Relaxed crystal structures

NdPt4Ge12 (Im-3), relaxed in r2SCAN:
{"group": "Im-3", "cell": {"a": 8.647}, "sites": [["Nd", "2a", 0, 0, 0], ["Pt", "8c", 0.25, 0.25, 0.25], ["Ge", "24g", 0, 0.1505, 0.3546]]}

LaPtGe (I41md), relaxed in r2SCAN:
{"group": "I4_1md", "cell": {"a": 4.289, "c": 15.046}, "sites": [["La", "4a", 0, 0, 0], ["Pt", "4a", 0, 0, 0.5853], ["Ge", "4a", 0, 0, 0.4192]]}

CaPtGe (Pnma), relaxed in r2SCAN:
{"group": "Pnma", "cell": {"a": 7.178, "b": 4.42, "c": 7.418}, "sites": [["Ca", "4c", -0.0068, 0.25, 0.6965], ["Pt", "4c", 0.1979, 0.25, 0.0922], ["Ge", "4c", 0.3194, 0.25, 0.4173]]}

LaPtGe (Pnma), no spin, relaxed in r2SCAN:
{"group": "Pnma", "cell": {"a": 7.556, "b": 4.498, "c": 7.7}, "sites": [["La", "4c", -0.0075, 0.25, 0.7069], ["Pt", "4c", 0.2075, 0.25, 0.085], ["Ge", "4c", 0.3104, 0.25, 0.4147]]}

SmPtGe (Pnma), relaxed in r2SCAN:
{"group": "Pnma", "cell": {"a": 7.199, "b": 4.402, "c": 7.634}, "sites": [["Sm", "4c", -0.0041, 0.25, 0.7047], ["Pt", "4c", 0.2037, 0.25, 0.0841], ["Ge", "4c", 0.311, 0.25, 0.4124]]}

La3PtGe2 (Pnma), relaxed in r2SCAN:
{"group": "Pnma", "cell": {"a": 12.216, "b": 4.462, "c": 11.99}, "sites": [["La", "4c", 0.3831, 0.25, 0.4457], ["La", "4c", 0.0583, 0.25, 0.3755], ["La", "4c", 0.219, 0.25, 0.6944], ["Pt", "4c", 0.1268, 0.25, 0.1334], ["Ge", "4c", 0.4828, 0.25, 0.6926], ["Ge", "4c", 0.3054, 0.25, 0.0023]]}

CaLa2PtGe2 (Pnma), relaxed in r2SCAN:
{"group": "Pnma", "cell": {"a": 12.213, "b": 4.473, "c": 11.546}, "sites": [["La", "4c", 0.3782, 0.25, 0.4412], ["Ca", "4c", 0.0569, 0.25, 0.3794], ["La", "4c", 0.2185, 0.25, 0.6913], ["Pt", "4c", 0.1257, 0.25, 0.1335], ["Ge", "4c", 0.4822, 0.25, 0.6899], ["Ge", "4c", 0.3048, 0.25, -0.0015]]}

Ac3PtGe2 (Pnma), relaxed in r2SCAN:
{"group": "Pnma", "cell": {"a": 12.597, "b": 4.587, "c": 12.545}, "sites": [["Ac", "4c", 0.3846, 0.25, 0.4469], ["Ac", "4c", 0.0605, 0.25, 0.3735], ["Ac", "4c", 0.2179, 0.25, 0.694], ["Pt", "4c", 0.1262, 0.25, 0.1322], ["Ge", "4c", 0.4792, 0.25, 0.6903], ["Ge", "4c", 0.3042, 0.25, 0.0045]]}

CaAc2PtGe2 (Pnma), no spin, relaxed in r2SCAN:
{"group": "Pnma", "cell": {"a": 12.535, "b": 4.551, "c": 11.931}, "sites": [["Ac", "4c", 0.3812, 0.25, 0.4419], ["Ca", "4c", 0.061, 0.25, 0.378], ["Ac", "4c", 0.2136, 0.25, 0.6897], ["Pt", "4c", 0.1267, 0.25, 0.1355], ["Ge", "4c", 0.4763, 0.25, 0.6931], ["Ge", "4c", 0.3057, 0.25, -0.003]]}

CaLa2PtGe2 (Pnma), no spin, relaxed in r2SCAN:
{"group": "Pnma", "cell": {"a": 12.076, "b": 4.443, "c": 11.868}, "sites": [["La", "4c", 0.3782, 0.25, 0.45], ["La", "4c", 0.0553, 0.25, 0.3722], ["Ca", "4c", 0.2174, 0.25, 0.6956], ["Pt", "4c", 0.129, 0.25, 0.1342], ["Ge", "4c", 0.482, 0.25, 0.6884], ["Ge", "4c", 0.309, 0.25, 0.0085]]}

CaLa2PtGe2 (Pnma), relaxed in r2SCAN:
{"group": "Pnma", "cell": {"a": 12.075, "b": 4.445, "c": 11.863}, "sites": [["La", "4c", 0.3782, 0.25, 0.4499], ["La", "4c", 0.0552, 0.25, 0.3722], ["Ca", "4c", 0.2173, 0.25, 0.6956], ["Pt", "4c", 0.1289, 0.25, 0.1341], ["Ge", "4c", 0.4819, 0.25, 0.6884], ["Ge", "4c", 0.309, 0.25, 0.0085]]}

Ca2LaPtGe2 (Pnma), relaxed in r2SCAN:
{"group": "Pnma", "cell": {"a": 11.999, "b": 4.362, "c": 11.873}, "sites": [["La", "4c", 0.38, 0.25, 0.4415], ["Ca", "4c", 0.0574, 0.25, 0.3775], ["Ca", "4c", 0.2103, 0.25, 0.6934], ["Pt", "4c", 0.1316, 0.25, 0.135], ["Ge", "4c", 0.4756, 0.25, 0.687], ["Ge", "4c", 0.3057, 0.25, 0.0098]]}

Ca2Ge (Fm-3m), relaxed in r2SCAN:
{"group": "Fm-3m", "cell": {"a": 7.171}, "sites": [["Ge", "4a", 0, 0, 0], ["Ca", "8c", 0.25, 0.25, 0.25]]}

Ca2AcPtGe2 (Pnma), relaxed in r2SCAN:
{"group": "Pnma", "cell": {"a": 12.067, "b": 4.417, "c": 12.1}, "sites": [["Ac", "4c", 0.3784, 0.25, 0.4392], ["Ca", "4c", 0.0584, 0.25, 0.3782], ["Ca", "4c", 0.2047, 0.25, 0.6887], ["Pt", "4c", 0.1359, 0.25, 0.1386], ["Ge", "4c", 0.4687, 0.25, 0.6912], ["Ge", "4c", 0.3107, 0.25, 0.0153]]}

CaLa2PtGe2 (P21/m), relaxed in r2SCAN:
{"group": "P2_1/m", "cell": {"a": 12.125, "b": 4.452, "c": 11.746, "beta": 89.7}, "sites": [["La", "2e", 0.3769, 0.25, 0.4463], ["La", "2e", 0.8792, 0.25, 0.0552], ["Ca", "2e", 0.0601, 0.25, 0.3764], ["La", "2e", 0.5536, 0.25, 0.1253], ["La", "2e", 0.2101, 0.25, 0.6897], ["Ca", "2e", 0.7223, 0.25, 0.8027], ["Pt", "2e", 0.1265, 0.25, 0.1329], ["Pt", "2e", 0.627, 0.25, 0.3662], ["Ge", "2e", 0.4835, 0.25, 0.6889], ["Ge", "2e", 0.9786, 0.25, 0.8111], ["Ge", "2e", 0.3066, 0.25, 0.0061], ["Ge", "2e", 0.8084, 0.25, 0.4956]]}

CaLa2PtGe2 (Cmcm), relaxed in r2SCAN:
{"group": "Cmcm", "cell": {"a": 4.326, "b": 11.167, "c": 12.935}, "sites": [["Ca", "4c", 0, 0.8668, 0.25], ["La", "8f", 0, 0.1421, 0.0937], ["Pt", "4c", 0, 0.5705, 0.25], ["Ge", "8f", 0, 0.4294, 0.0792]]}

CaLa2PtGe2 (C2/m), relaxed in r2SCAN:
{"group": "C2/m", "cell": {"a": 14.047, "b": 4.386, "c": 12.839, "beta": 127.59}, "sites": [["Pt", "4i", 0.0744, 0, 0.2997], ["Ge", "4i", 0.9272, 0, 0.0351], ["Ge", "4i", 0.9294, 0, 0.3705], ["Ca", "4i", 0.3635, 0, 0.1587], ["La", "4i", 0.6392, 0, 0.1821], ["La", "4i", 0.64, 0, 0.5033]]}
